Relaxed structures from a DFT study of Pd2Si (P-62m)

They can include metastable forms and reference structures, such as a clean host or a free molecule. Learned potentials proposed many of the starting structures, and made any amorphous part.

A crystal (Pd2Si), relaxed in rev-vdW-DF2:
{"group": "P-62m", "cell": {"a": 6.511, "c": 3.494}, "sites": [["Pd", "3f", 0, 0.7346, 0], ["Pd", "3g", 0, 0.3935, 0.5], ["Si", "1b", 0, 0, 0.5], ["Si", "2c", "1/3", "2/3", 0]]}
